Relaxed structures: BaPtTeO6

In BaPtTeO6, every O atom was replaced by S or Se. Each began in the structure of BaPtTeO6, and the atoms and the lattice relaxed within its symmetry.

BaPtTeO6 (P312), relaxed in r2SCAN (VASP):
{"group": "P312", "cell": {"a": 5.26, "c": 5.821}, "sites": [["Ba", "1c", "1/3", "2/3", 0], ["O", "6l", 0.322, 0.0334, 0.687], ["Pt", "1f", "2/3", "1/3", 0.5], ["Te", "1b", 0, 0, 0.5]]}

BaPtTeO6 (P312), relaxed in PBEsol (VASP):
{"group": "P312", "cell": {"a": 5.262, "c": 5.759}, "sites": [["Ba", "1c", "1/3", "2/3", 0], ["O", "6l", 0.3266, 0.035, 0.6897], ["Pt", "1f", "2/3", "1/3", 0.5], ["Te", "1b", 0, 0, 0.5]]}

BaPtTeS6 (P312), relaxed in PBEsol (VASP):
{"group": "P312", "cell": {"a": 6.249, "c": 6.879}, "sites": [["Ba", "1c", "1/3", "2/3", 0], ["Pt", "1f", "2/3", "1/3", 0.5], ["S", "6l", 0.3479, 0.0513, 0.7049], ["Te", "1b", 0, 0, 0.5]]}

BaPtTeSe6 (P312), unstable to distortion according to a learned potential, relaxed in PBEsol (VASP):
{"group": "P312", "cell": {"a": 6.615, "c": 7.021}, "sites": [["Ba", "1c", "1/3", "2/3", 0], ["Pt", "1f", "2/3", "1/3", 0.5], ["Se", "6l", 0.3539, 0.0655, 0.7209], ["Te", "1b", 0, 0, 0.5]]}
